Relaxed surfaces of MoO2 (P63/mmc)

Miller indices refer to the conventional cell with roughly a = 2.8 Å, c = 9.8 Å. A slab's termination, or an adsorbate's site, needn't be the most stable one. Unless it was free, the lattice is the bulk crystal's, which may come from another functional.

A (0001) slab (4 Mo and 8 O atoms), relaxed in r2SCAN+rVV10:
12
Lattice="2.8028 0 0 -1.4014 2.4273 0 0 0 31.8449" pbc="T T F"
O 0 1.618 7.286
Mo 1.401 0.809 8.504
O 0 1.618 9.719
O 1.401 0.809 12.234
Mo 0 1.618 13.45
O 1.401 0.809 14.666
O 0 1.618 17.179
Mo 1.401 0.809 18.395
O 0 1.618 19.611
O 1.401 0.809 22.126
Mo 0 1.618 23.341
O 1.401 0.809 24.559
